Relaxed structures from a DFT study of the etch step (*O)3Si(OH) + HF(g) + NH3(g) → (*O)2SiF(OH) + *OH + NH3(g) (HF breaking the Si-O back bond, with NH3 as the proton's relay) on α-cristobalite SiO2(101) with 4.9 single silanols per nm²

They can include metastable forms and reference structures, such as a clean host or a free molecule. Learned potentials proposed many of the starting structures, and made any amorphous part.

A slab (FH20NO64Si32), relaxed in r2SCAN+rVV10 with the first 40 atoms held:
118
Lattice="12.8567 0 0 -2.0524 12.6918 0 0 0 25" pbc="T T F"
H 7.08 2.814 6
H 3.353 5.987 6
H -0.375 9.16 6
H 8.755 12.333 6
H 1.73 0.184 6.474
H 10.859 3.357 6.474
H 7.132 6.53 6.474
H 3.405 9.703 6.474
O 5.86 1.102 7.332
O 2.133 4.275 7.332
O 11.262 7.448 7.332
O 7.535 10.621 7.332
Si 6.589 2.542 7.355
Si 2.862 5.715 7.355
Si -0.866 8.888 7.355
Si 8.264 12.061 7.355
Si 2.254 0.295 7.843
O 9.267 0.518 7.774
Si 11.383 3.467 7.843
O 5.539 3.691 7.774
Si 7.656 6.64 7.843
O 1.812 6.864 7.774
Si 3.929 9.813 7.843
O 10.941 10.037 7.774
O 0 2.816 7.898
O 9.129 5.989 7.898
O 5.402 9.162 7.898
O 1.675 12.335 7.898
Si 5.232 0.017 8.345
O 2.383 1.84 8.29
Si 1.505 3.19 8.345
O 11.512 5.013 8.29
Si 10.634 6.363 8.345
O 7.785 8.186 8.29
Si 6.907 9.536 8.345
O 4.058 11.358 8.29
O 7.806 2.577 8.414
O 4.078 5.75 8.414
O 0.351 8.923 8.414
O 9.481 12.096 8.414
Si 5.379 4.894 8.847
Si 9.104 1.721 8.852
O 10.409 2.672 8.865
O 6.681 5.848 8.864
Si 1.65 8.064 8.855
O 2.952 9.021 8.863
Si 10.778 11.237 8.856
O -0.774 12.192 8.864
O 5.232 0.652 9.83
O 1.533 3.806 9.834
O 10.666 7.002 9.821
O 6.941 10.181 9.821
O 5.193 4.319 10.344
O 8.883 1.171 10.356
O 1.47 7.484 10.353
O 10.572 10.674 10.356
O 5.488 8.502 11.214
Si 4.575 0.41 11.282
O 0.054 2.18 11.288
Si 0.869 3.58 11.283
O 9.252 5.316 11.25
Si 10.011 6.748 11.268
Si 6.276 9.915 11.26
O 1.748 11.684 11.277
O 3.568 1.62 11.643
O -0.127 4.809 11.599
O 8.974 7.942 11.589
O 5.252 11.118 11.601
Si 9.383 1.357 11.885
Si 5.697 4.535 11.865
Si 1.954 7.691 11.888
Si 11.048 10.861 11.895
O 10.845 0.711 12.07
O 7.156 3.885 12.102
O 3.432 7.088 12.121
O -0.334 10.245 12.101
O 5.822 6.096 12.246
O 9.51 2.907 12.323
O 2.055 9.258 12.259
O -1.701 12.421 12.302
O 5.764 0.429 12.386
Si 12.379 1.11 12.392
O 2.029 3.579 12.412
Si 8.698 4.31 12.396
O 11.178 6.787 12.386
Si 4.977 7.468 12.361
O 7.427 9.926 12.395
Si 1.204 10.624 12.388
Si 8.745 9.052 12.749
Si 5.025 12.242 12.736
O 8.328 0.573 12.84
Si 3.378 2.768 12.775
O 4.654 3.759 12.826
Si -0.362 5.92 12.758
O 0.921 6.898 12.847
O 10.009 10.055 12.839
O 8.924 5.068 13.805
O 5.204 8.164 13.817
O -0.233 1.699 13.884
O 1.352 11.269 13.869
H 6.446 2.132 13.991
H -0.411 2.629 14.064
O -0.619 5.155 14.171
H 6.1 8.098 14.176
O 8.399 8.305 14.152
H 2.245 11.354 14.222
O 4.7 11.556 14.178
O 3.309 2.136 14.269
H 8.728 7.403 14.261
H 5.014 10.656 14.324
H 2.582 1.538 14.468
H 11.322 5.182 14.472
H 8.417 4.708 14.601
N 6.325 2.217 14.997
H 5.321 2.286 15.154
H 6.656 1.355 15.417
H 6.992 3.252 15.409
F 7.6 4.146 15.707

A slab (FH20NO64Si32), relaxed in r2SCAN+rVV10 with the first 40 atoms held:
118
Lattice="12.8567 0 0 -2.0524 12.6918 0 0 0 25" pbc="T T F"
H 7.08 2.814 6
H 3.353 5.987 6
H -0.375 9.16 6
H 8.755 12.333 6
H 1.73 0.184 6.474
H 10.859 3.357 6.474
H 7.132 6.53 6.474
H 3.405 9.703 6.474
O 5.86 1.102 7.332
O 2.133 4.275 7.332
O 11.262 7.448 7.332
O 7.535 10.621 7.332
Si 6.589 2.542 7.355
Si 2.862 5.715 7.355
Si -0.866 8.888 7.355
Si 8.264 12.061 7.355
Si 2.254 0.295 7.843
O 9.267 0.518 7.774
Si 11.383 3.467 7.843
O 5.539 3.691 7.774
Si 7.656 6.64 7.843
O 1.812 6.864 7.774
Si 3.929 9.813 7.843
O 10.941 10.037 7.774
O 0 2.816 7.898
O 9.129 5.989 7.898
O 5.402 9.162 7.898
O 1.675 12.335 7.898
Si 5.232 0.017 8.345
O 2.383 1.84 8.29
Si 1.505 3.19 8.345
O 11.512 5.013 8.29
Si 10.634 6.363 8.345
O 7.785 8.186 8.29
Si 6.907 9.536 8.345
O 4.058 11.358 8.29
O 7.806 2.577 8.414
O 4.078 5.75 8.414
O 0.351 8.923 8.414
O 9.481 12.096 8.414
Si 5.377 4.893 8.847
Si 9.104 1.721 8.851
O 10.409 2.672 8.864
O 6.681 5.846 8.864
Si 1.651 8.063 8.855
O 2.952 9.022 8.863
Si 10.779 11.237 8.856
O -0.774 12.192 8.865
O 5.24 0.649 9.831
O 1.535 3.812 9.832
O 10.674 7.003 9.821
O 6.928 10.181 9.825
O 5.172 4.314 10.338
O 8.892 1.161 10.35
O 1.474 7.479 10.352
O 10.576 10.674 10.356
O 5.499 8.496 11.23
Si 4.583 0.411 11.282
O 0.073 2.177 11.287
Si 0.881 3.581 11.284
O 9.268 5.322 11.261
Si 10.025 6.751 11.27
Si 6.278 9.914 11.272
O 1.758 11.682 11.28
O 3.569 1.618 11.631
O -0.121 4.803 11.61
O 8.988 7.946 11.59
O 5.251 11.109 11.638
Si 9.403 1.353 11.875
Si 5.708 4.515 11.851
Si 1.967 7.684 11.884
Si 11.061 10.858 11.893
O 7.172 3.866 12.025
O 10.865 0.705 12.059
O 3.444 7.076 12.116
O -0.323 10.236 12.096
O 5.838 6.077 12.235
O 9.537 2.905 12.3
O 2.07 9.252 12.252
O -1.68 12.418 12.301
O 5.766 0.436 12.39
Si 12.397 1.104 12.386
O 2.045 3.584 12.409
Si 8.696 4.289 12.373
O 11.19 6.79 12.39
Si 4.99 7.446 12.364
O 7.439 9.928 12.397
Si 1.215 10.615 12.383
Si 8.757 9.055 12.749
Si 5.034 12.268 12.741
O 8.357 0.567 12.833
Si 3.393 2.767 12.764
O 4.672 3.747 12.826
Si -0.351 5.922 12.764
O 0.935 6.895 12.848
O 10.021 10.058 12.843
O 8.875 5.02 13.808
O 5.214 8.119 13.831
O -0.214 1.692 13.881
O 1.363 11.25 13.871
H -0.412 2.617 14.062
O -0.608 5.169 14.183
H 8.729 7.393 14.246
H 6.117 8.068 14.175
O 8.417 8.302 14.153
H 2.26 11.35 14.208
O 4.701 11.626 14.209
O 3.31 2.118 14.254
H 2.557 1.546 14.439
H 5.086 10.768 14.416
H 8.391 4.552 14.545
H 11.329 5.178 14.473
H 5.196 1.959 15.076
H 6.476 0.951 15.319
H 6.881 2.851 15.528
N 6.053 1.827 15.613
F 7.572 3.715 15.552
H 5.783 1.719 16.584

A slab (FH20NO64Si32), relaxed in r2SCAN+rVV10 with the first 40 atoms held:
118
Lattice="12.8567 0 0 -2.0524 12.6918 0 0 0 25" pbc="T T F"
H 7.08 2.814 6
H 3.353 5.987 6
H -0.375 9.16 6
H 8.755 12.333 6
H 1.73 0.184 6.474
H 10.859 3.357 6.474
H 7.132 6.53 6.474
H 3.405 9.703 6.474
O 5.86 1.102 7.332
O 2.133 4.275 7.332
O 11.262 7.448 7.332
O 7.535 10.621 7.332
Si 6.589 2.542 7.355
Si 2.862 5.715 7.355
Si -0.866 8.888 7.355
Si 8.264 12.061 7.355
Si 2.254 0.295 7.843
O 9.267 0.518 7.774
Si 11.383 3.467 7.843
O 5.539 3.691 7.774
Si 7.656 6.64 7.843
O 1.812 6.864 7.774
Si 3.929 9.813 7.843
O 10.941 10.037 7.774
O 0 2.816 7.898
O 9.129 5.989 7.898
O 5.402 9.162 7.898
O 1.675 12.335 7.898
Si 5.232 0.017 8.345
O 2.383 1.84 8.29
Si 1.505 3.19 8.345
O 11.512 5.013 8.29
Si 10.634 6.363 8.345
O 7.785 8.186 8.29
Si 6.907 9.536 8.345
O 4.058 11.358 8.29
O 7.806 2.577 8.414
O 4.078 5.75 8.414
O 0.351 8.923 8.414
O 9.481 12.096 8.414
Si 5.378 4.893 8.838
Si 9.101 1.712 8.852
O 10.402 2.676 8.863
O 6.681 5.846 8.868
Si 1.648 8.066 8.852
O 2.955 9.013 8.865
Si 10.781 11.241 8.85
O -0.775 12.196 8.863
O 5.294 0.666 9.815
O 1.542 3.816 9.834
O 10.668 7.02 9.819
O 6.901 10.158 9.836
O 8.895 1.097 10.324
O 5.18 4.29 10.325
O 1.423 7.495 10.349
O 10.596 10.68 10.355
O 1.836 11.671 11.229
Si 4.656 0.409 11.269
O 0.076 2.172 11.262
Si 0.899 3.564 11.287
O 9.246 5.382 11.259
Si 10.027 6.804 11.276
Si 6.286 10.074 11.332
O 5.438 8.675 11.431
O 3.594 1.614 11.546
O -0.102 4.782 11.637
O 9.02 8 11.64
O 5.425 11.368 11.69
Si 5.687 4.553 11.829
Si 9.365 1.294 11.857
Si 1.95 7.688 11.868
Si -1.734 10.89 11.873
O 3.417 7.039 12.024
O 10.855 0.694 12.071
O 9.541 2.895 12.136
O 7.163 3.937 12.093
O -0.258 10.283 12.068
O 5.809 6.123 12.157
Si 8.73 4.268 12.295
O 2.094 9.246 12.262
O -1.639 12.455 12.273
O 5.749 0.503 12.434
Si 12.381 1.107 12.36
O 2.071 3.558 12.413
O 11.196 6.791 12.393
Si 4.932 7.47 12.385
O 7.502 9.995 12.405
Si 1.284 10.648 12.364
Si 3.414 2.703 12.722
O 4.691 3.729 12.828
Si -0.348 5.92 12.76
Si 8.809 9.145 12.774
O 8.32 0.669 12.898
O 0.924 6.908 12.855
O 10.112 10.097 12.851
Si 4.923 12.271 13.069
H 4.165 10.117 13.206
O 12.53 1.79 13.84
O 8.9 4.786 13.849
O 4.208 10.894 13.769
O 1.477 11.323 13.83
O 4.973 7.913 13.942
H 7.547 2 14.045
H 9.816 4.904 14.144
H 2.415 11.231 14.115
H 3.415 1.015 14.18
O 3.244 1.967 14.164
H 6.153 2.904 14.173
O -0.738 5.206 14.178
O 8.488 8.488 14.226
H 0.512 1.63 14.285
H -0.353 4.339 14.344
H 5.768 8.329 14.288
F 6.883 0.187 14.636
N 7.051 2.706 14.626
H 7.611 3.565 14.694
H 9.178 7.98 14.657
H 6.89 2.26 15.524

A slab (FH17O64Si32), relaxed in r2SCAN+rVV10 with the first 40 atoms held:
114
Lattice="12.8567 0 0 -2.0524 12.6918 0 0 0 25" pbc="T T F"
H 7.08 2.814 6
H 3.353 5.987 6
H -0.375 9.16 6
H 8.755 12.333 6
H 1.73 0.184 6.474
H 10.859 3.357 6.474
H 7.132 6.53 6.474
H 3.405 9.703 6.474
O 5.86 1.102 7.332
O 2.133 4.275 7.332
O 11.262 7.448 7.332
O 7.535 10.621 7.332
Si 6.589 2.542 7.355
Si 2.862 5.715 7.355
Si -0.866 8.888 7.355
Si 8.264 12.061 7.355
Si 2.254 0.295 7.843
O 9.267 0.518 7.774
Si 11.383 3.467 7.843
O 5.539 3.691 7.774
Si 7.656 6.64 7.843
O 1.812 6.864 7.774
Si 3.929 9.813 7.843
O 10.941 10.037 7.774
O 0 2.816 7.898
O 9.129 5.989 7.898
O 5.402 9.162 7.898
O 1.675 12.335 7.898
Si 5.232 0.017 8.345
O 2.383 1.84 8.29
Si 1.505 3.19 8.345
O 11.512 5.013 8.29
Si 10.634 6.363 8.345
O 7.785 8.186 8.29
Si 6.907 9.536 8.345
O 4.058 11.358 8.29
O 7.806 2.577 8.414
O 4.078 5.75 8.414
O 0.351 8.923 8.414
O 9.481 12.096 8.414
Si 9.104 1.718 8.856
O 10.406 2.675 8.861
Si 5.378 4.891 8.856
O 6.68 5.845 8.861
Si 1.648 8.064 8.854
O 2.954 9.026 8.874
Si 10.782 11.239 8.852
O -0.77 12.192 8.863
O 5.26 0.658 9.824
O 1.52 3.838 9.819
O 10.645 7.005 9.825
O 6.907 10.158 9.83
O 8.913 1.139 10.352
O 5.183 4.312 10.353
O 1.443 7.504 10.353
O 10.608 10.67 10.354
O 0.012 2.202 11.218
Si 0.821 3.603 11.248
O 5.633 8.302 11.21
H 4.188 10.654 11.242
Si 4.589 0.467 11.273
O 9.116 5.423 11.257
Si 9.962 6.804 11.27
Si 6.248 9.804 11.259
O 1.932 11.652 11.323
O 3.427 1.565 11.523
O -0.181 4.827 11.566
O 8.989 8.049 11.594
O 5.048 10.843 11.636
Si 9.385 1.405 11.878
Si 5.646 4.432 11.903
Si 1.935 7.683 11.888
Si 11.082 10.92 11.884
O 7.135 3.843 12.111
O 3.414 7.072 12.068
O -0.285 10.342 12.125
O 10.836 0.757 12.155
O 9.564 2.988 12.163
O -1.674 12.489 12.237
O 2.06 9.245 12.292
O 5.701 0.722 12.4
Si 12.38 1.16 12.37
O 1.977 3.605 12.382
Si 8.662 4.313 12.357
O 5.734 5.966 12.388
O 11.129 6.796 12.394
Si 4.966 7.379 12.38
O 7.394 9.994 12.38
Si 1.267 10.646 12.425
Si 3.263 2.678 12.704
Si -0.408 5.924 12.738
Si 8.739 9.164 12.747
O 4.588 3.597 12.794
O 0.878 6.906 12.833
O 10.019 10.154 12.835
O 8.32 0.715 12.869
Si 6.858 0.492 13.496
O -0.232 1.85 13.826
O 8.864 4.941 13.843
O 5.098 8.15 13.801
H 4.87 10.994 13.752
O 1.455 11.312 13.897
O 2.878 1.95 14.109
O -0.75 5.184 14.145
H 0.673 1.788 14.163
H 9.756 4.878 14.208
H 5.975 8.202 14.201
O 8.395 8.455 14.167
H 3.292 1.109 14.326
H -0.372 4.311 14.299
H 2.348 11.28 14.269
O 4.597 11.768 14.259
H 8.849 7.64 14.397
F 6.62 1.582 14.609

A slab (FH17O64Si32), relaxed in r2SCAN+rVV10 with the first 40 atoms held:
114
Lattice="12.8567 0 0 -2.0524 12.6918 0 0 0 25" pbc="T T F"
H 7.08 2.814 6
H 3.353 5.987 6
H -0.375 9.16 6
H 8.755 12.333 6
H 1.73 0.184 6.474
H 10.859 3.357 6.474
H 7.132 6.53 6.474
H 3.405 9.703 6.474
O 5.86 1.102 7.332
O 2.133 4.275 7.332
O 11.262 7.448 7.332
O 7.535 10.621 7.332
Si 6.589 2.542 7.355
Si 2.862 5.715 7.355
Si -0.866 8.888 7.355
Si 8.264 12.061 7.355
Si 2.254 0.295 7.843
O 9.267 0.518 7.774
Si 11.383 3.467 7.843
O 5.539 3.691 7.774
Si 7.656 6.64 7.843
O 1.812 6.864 7.774
Si 3.929 9.813 7.843
O 10.941 10.037 7.774
O 0 2.816 7.898
O 9.129 5.989 7.898
O 5.402 9.162 7.898
O 1.675 12.335 7.898
Si 5.232 0.017 8.345
O 2.383 1.84 8.29
Si 1.505 3.19 8.345
O 11.512 5.013 8.29
Si 10.634 6.363 8.345
O 7.785 8.186 8.29
Si 6.907 9.536 8.345
O 4.058 11.358 8.29
O 7.806 2.577 8.414
O 4.078 5.75 8.414
O 0.351 8.923 8.414
O 9.481 12.096 8.414
Si 9.104 1.717 8.857
O 10.406 2.674 8.861
Si 5.376 4.889 8.856
O 6.678 5.845 8.864
Si 1.646 8.065 8.852
O 2.955 9.022 8.876
Si 10.784 11.241 8.851
O -0.769 12.194 8.862
O 5.276 0.667 9.819
O 1.538 3.842 9.815
O 10.631 6.996 9.83
O 6.91 10.133 9.842
O 5.163 4.309 10.348
O 8.911 1.138 10.352
O 1.42 7.511 10.351
O 10.626 10.682 10.355
O 0.018 2.194 11.183
Si 0.835 3.589 11.239
Si 4.626 0.443 11.269
O 9.123 5.424 11.299
Si 9.975 6.802 11.294
O 5.667 8.281 11.267
Si 6.296 9.783 11.292
H 4.24 10.657 11.261
O 2.029 11.603 11.31
O 3.425 1.497 11.53
O -0.162 4.809 11.564
O 9.017 8.054 11.634
O 5.094 10.819 11.679
Si 9.397 1.402 11.876
Si 5.634 4.39 11.897
Si 1.931 7.657 11.878
Si -1.731 10.94 11.876
O 3.407 7.017 12.007
O 10.851 0.752 12.133
O 7.127 3.808 12.067
O -0.232 10.371 12.095
O 9.566 2.984 12.166
O -1.639 12.51 12.236
Si 12.391 1.166 12.348
O 2.081 9.209 12.322
O 5.735 0.729 12.39
O 1.99 3.561 12.373
Si 8.642 4.296 12.367
O 5.701 5.915 12.423
O 11.162 6.777 12.393
Si 4.949 7.334 12.367
O 7.444 9.97 12.403
Si 1.32 10.633 12.415
Si 3.262 2.619 12.702
Si -0.39 5.893 12.748
O 4.589 3.537 12.786
O 0.899 6.877 12.843
Si 8.815 9.179 12.793
O 10.083 10.18 12.838
O 8.346 0.702 12.878
Si 6.88 0.498 13.498
H 4.901 11.009 13.742
O -0.238 1.888 13.794
O 5.118 8.139 13.775
O 8.731 4.877 13.875
O 1.509 11.328 13.877
H 0.661 1.822 14.149
O 2.881 1.89 14.107
H -0.476 4.201 14.212
O -0.697 5.138 14.15
H 9.603 5.072 14.235
H 2.416 11.343 14.22
H 3.209 0.997 14.262
O 8.707 8.535 14.269
O 4.597 11.77 14.254
H 7.932 8.004 14.468
F 6.643 1.588 14.61
H 4.7 7.784 14.563

A slab (FH17O64Si32), relaxed in r2SCAN+rVV10 with the first 40 atoms held:
114
Lattice="12.8567 0 0 -2.0524 12.6918 0 0 0 25" pbc="T T F"
H 7.08 2.814 6
H 3.353 5.987 6
H -0.375 9.16 6
H 8.755 12.333 6
H 1.73 0.184 6.474
H 10.859 3.357 6.474
H 7.132 6.53 6.474
H 3.405 9.703 6.474
O 5.86 1.102 7.332
O 2.133 4.275 7.332
O 11.262 7.448 7.332
O 7.535 10.621 7.332
Si 6.589 2.542 7.355
Si 2.862 5.715 7.355
Si -0.866 8.888 7.355
Si 8.264 12.061 7.355
Si 2.254 0.295 7.843
O 9.267 0.518 7.774
Si 11.383 3.467 7.843
O 5.539 3.691 7.774
Si 7.656 6.64 7.843
O 1.812 6.864 7.774
Si 3.929 9.813 7.843
O 10.941 10.037 7.774
O 0 2.816 7.898
O 9.129 5.989 7.898
O 5.402 9.162 7.898
O 1.675 12.335 7.898
Si 5.232 0.017 8.345
O 2.383 1.84 8.29
Si 1.505 3.19 8.345
O 11.512 5.013 8.29
Si 10.634 6.363 8.345
O 7.785 8.186 8.29
Si 6.907 9.536 8.345
O 4.058 11.358 8.29
O 7.806 2.577 8.414
O 4.078 5.75 8.414
O 0.351 8.923 8.414
O 9.481 12.096 8.414
Si 9.105 1.719 8.852
O 10.406 2.676 8.862
Si 5.378 4.891 8.855
O 6.681 5.844 8.862
Si 1.651 8.067 8.853
O 2.955 9.018 8.864
Si 10.78 11.239 8.851
O -0.772 12.192 8.864
O 5.26 0.659 9.826
O 1.521 3.837 9.82
O 10.653 7.009 9.823
O 6.904 10.167 9.827
O 8.923 1.147 10.353
O 5.186 4.309 10.353
O 1.448 7.515 10.359
O 10.588 10.672 10.352
O 0.019 2.201 11.23
O 9.1 5.441 11.245
O 5.655 8.309 11.232
Si 4.559 0.449 11.252
Si 0.825 3.606 11.251
Si 9.962 6.812 11.262
Si 6.234 9.831 11.253
O 1.821 11.678 11.301
O 3.432 1.589 11.492
O 5.034 10.882 11.521
O -0.181 4.825 11.568
O 8.993 8.058 11.586
Si 9.4 1.437 11.869
Si 5.643 4.433 11.903
Si 1.935 7.7 11.893
Si 11.058 10.912 11.884
O 9.581 3.019 12.144
O 7.135 3.844 12.121
O 3.415 7.096 12.089
O -0.322 10.308 12.126
O 10.835 0.775 12.182
O -1.682 12.481 12.24
Si 8.661 4.332 12.347
O 2.035 9.257 12.321
O 5.649 0.675 12.422
Si 12.389 1.16 12.38
O 1.982 3.613 12.386
O 5.727 5.964 12.386
O 11.123 6.792 12.393
Si 4.973 7.388 12.384
O 7.386 9.993 12.388
Si 1.225 10.648 12.405
H 4.666 10.836 12.415
Si 3.266 2.675 12.69
Si -0.407 5.928 12.734
Si 8.726 9.16 12.743
O 4.592 3.591 12.799
O 0.878 6.907 12.832
O 9.995 10.161 12.846
O 8.314 0.784 12.871
Si 6.848 0.569 13.47
O -0.213 1.841 13.839
O 8.874 4.958 13.835
O 5.128 8.133 13.822
O 1.406 11.343 13.875
O 2.889 1.909 14.08
O -0.754 5.187 14.142
O 4.607 11.779 14.143
H 3.222 1.013 14.209
H 0.703 1.8 14.153
H 9.779 4.919 14.173
H 6.028 8.189 14.168
O 8.385 8.432 14.16
H -0.375 4.315 14.294
H 2.259 11.199 14.301
H 8.808 7.59 14.353
F 6.617 1.655 14.589
H 5.314 11.418 14.684

A slab (FH17O64Si32), relaxed in r2SCAN+rVV10 with the first 40 atoms held:
114
Lattice="12.8567 0 0 -2.0524 12.6918 0 0 0 25" pbc="T T F"
H 7.08 2.814 6
H 3.353 5.987 6
H -0.375 9.16 6
H 8.755 12.333 6
H 1.73 0.184 6.474
H 10.859 3.357 6.474
H 7.132 6.53 6.474
H 3.405 9.703 6.474
O 5.86 1.102 7.332
O 2.133 4.275 7.332
O 11.262 7.448 7.332
O 7.535 10.621 7.332
Si 6.589 2.542 7.355
Si 2.862 5.715 7.355
Si -0.866 8.888 7.355
Si 8.264 12.061 7.355
Si 2.254 0.295 7.843
O 9.267 0.518 7.774
Si 11.383 3.467 7.843
O 5.539 3.691 7.774
Si 7.656 6.64 7.843
O 1.812 6.864 7.774
Si 3.929 9.813 7.843
O 10.941 10.037 7.774
O 0 2.816 7.898
O 9.129 5.989 7.898
O 5.402 9.162 7.898
O 1.675 12.335 7.898
Si 5.232 0.017 8.345
O 2.383 1.84 8.29
Si 1.505 3.19 8.345
O 11.512 5.013 8.29
Si 10.634 6.363 8.345
O 7.785 8.186 8.29
Si 6.907 9.536 8.345
O 4.058 11.358 8.29
O 7.806 2.577 8.414
O 4.078 5.75 8.414
O 0.351 8.923 8.414
O 9.481 12.096 8.414
Si 9.105 1.717 8.85
Si 5.381 4.894 8.847
O 10.405 2.672 8.864
O 6.678 5.851 8.86
Si 1.65 8.064 8.853
O 2.951 9.022 8.86
Si 10.781 11.238 8.853
O -0.774 12.194 8.861
O 5.255 0.644 9.837
O 1.516 3.856 9.812
O 10.636 7.026 9.816
O 6.952 10.158 9.825
O 8.902 1.111 10.346
O 5.224 4.295 10.339
O 1.456 7.484 10.346
O 10.595 10.678 10.354
H 5.367 12.025 10.874
O -0.018 2.286 11.242
Si 0.807 3.677 11.244
Si 4.551 0.537 11.289
O 9.015 5.571 11.278
Si 9.924 6.911 11.255
Si 6.212 10.026 11.257
O 5.41 8.626 11.351
O 5.156 11.245 11.4
O 1.728 11.816 11.382
O 3.508 1.763 11.506
O -0.186 4.916 11.535
O 8.994 8.191 11.548
Si 9.382 1.51 11.853
Si 5.656 4.586 11.871
Si 1.911 7.738 11.882
Si 11.056 10.967 11.883
O 9.554 3.111 11.97
O 10.813 0.861 12.196
O 7.111 3.962 12.232
O 5.768 6.159 12.166
O 3.369 7.11 12.156
O 2.029 9.314 12.199
O -0.339 10.355 12.158
O -1.696 12.549 12.179
Si 8.667 4.407 12.346
O 5.684 0.724 12.411
Si 12.377 1.219 12.378
O 1.954 3.693 12.388
O 11.079 6.858 12.39
Si 4.912 7.511 12.419
O 7.364 10.1 12.391
Si 1.217 10.688 12.431
Si 3.296 2.847 12.701
Si -0.442 6.003 12.712
Si 8.703 9.267 12.732
O 4.58 3.831 12.817
O 0.825 6.999 12.833
O 8.283 0.952 12.884
O 9.976 10.259 12.857
Si 6.828 0.745 13.536
O -0.203 1.865 13.846
O 8.968 4.895 13.863
O 5.084 8.039 13.935
O 1.429 11.23 13.946
O 2.982 2.133 14.126
H 9.898 4.921 14.133
O -0.802 5.239 14.108
O 8.356 8.515 14.131
H 0.698 1.775 14.185
H 5.973 8.257 14.239
H -0.342 4.417 14.308
F 4.738 12.071 14.321
H 6.523 2.784 14.383
H 8.934 7.814 14.441
H 2.226 10.952 14.404
H 3.689 1.657 14.572
O 6.471 1.862 14.651

A slab (FH17O64Si32), relaxed in r2SCAN+rVV10 with the first 40 atoms held:
114
Lattice="12.8567 0 0 -2.0524 12.6918 0 0 0 25" pbc="T T F"
H 7.08 2.814 6
H 3.353 5.987 6
H -0.375 9.16 6
H 8.755 12.333 6
H 1.73 0.184 6.474
H 10.859 3.357 6.474
H 7.132 6.53 6.474
H 3.405 9.703 6.474
O 5.86 1.102 7.332
O 2.133 4.275 7.332
O 11.262 7.448 7.332
O 7.535 10.621 7.332
Si 6.589 2.542 7.355
Si 2.862 5.715 7.355
Si -0.866 8.888 7.355
Si 8.264 12.061 7.355
Si 2.254 0.295 7.843
O 9.267 0.518 7.774
Si 11.383 3.467 7.843
O 5.539 3.691 7.774
Si 7.656 6.64 7.843
O 1.812 6.864 7.774
Si 3.929 9.813 7.843
O 10.941 10.037 7.774
O 0 2.816 7.898
O 9.129 5.989 7.898
O 5.402 9.162 7.898
O 1.675 12.335 7.898
Si 5.232 0.017 8.345
O 2.383 1.84 8.29
Si 1.505 3.19 8.345
O 11.512 5.013 8.29
Si 10.634 6.363 8.345
O 7.785 8.186 8.29
Si 6.907 9.536 8.345
O 4.058 11.358 8.29
O 7.806 2.577 8.414
O 4.078 5.75 8.414
O 0.351 8.923 8.414
O 9.481 12.096 8.414
Si 10.777 11.239 8.85
Si 9.106 1.718 8.852
O 10.407 2.677 8.86
Si 5.378 4.891 8.854
O 6.681 5.843 8.863
Si 1.65 8.067 8.854
O 2.955 9.017 8.865
O -0.772 12.189 8.865
O 5.27 0.645 9.829
O 1.537 3.837 9.82
O 10.671 7.014 9.819
O 6.889 10.17 9.829
O 10.555 10.674 10.346
O 8.937 1.147 10.352
O 5.189 4.31 10.356
O 1.44 7.521 10.362
O 0.092 2.166 11.238
O 9.114 5.443 11.224
O 5.676 8.305 11.247
Si 4.606 0.425 11.272
Si 0.869 3.584 11.26
Si 9.985 6.808 11.257
Si 6.254 9.828 11.271
O 1.833 11.671 11.327
O 3.487 1.577 11.515
O -0.155 4.783 11.593
O 9.018 8.049 11.587
O 5.055 10.872 11.582
Si 9.43 1.445 11.864
Si 5.671 4.44 11.895
Si 1.937 7.686 11.895
Si 11.062 10.883 11.868
O -0.32 10.245 12.034
O 9.626 3.033 12.115
O 7.163 3.851 12.117
O 3.421 7.084 12.059
O 10.869 0.779 12.16
Si 8.696 4.333 12.33
O -1.656 12.445 12.253
O 5.716 0.617 12.416
Si 12.425 1.133 12.381
O 2.044 3.61 12.382
O 5.73 5.963 12.397
O 11.145 6.764 12.387
Si 4.972 7.388 12.387
O 2.023 9.235 12.361
O 7.423 9.982 12.383
Si 1.207 10.626 12.387
H 4.673 10.773 12.462
Si 3.315 2.664 12.703
Si -0.392 5.899 12.743
O 4.664 3.564 12.827
O 0.895 6.877 12.838
Si 8.748 9.14 12.754
O 8.342 0.837 12.876
O 10.026 10.133 12.858
Si 6.885 0.655 13.517
O -0.184 1.818 13.84
O 8.897 4.96 13.819
O 5.069 8.128 13.826
O 1.357 11.379 13.831
O 2.954 1.917 14.105
H 3.313 1.032 14.245
H 0.726 1.769 14.166
H 9.795 4.908 14.175
O -0.747 5.173 14.157
H 5.948 8.29 14.188
O 8.411 8.402 14.163
F 4.834 11.939 14.246
H -0.38 4.296 14.314
H 8.785 7.53 14.323
H 6.116 2.56 14.372
H 1.331 10.843 14.626
O 6.551 1.749 14.652
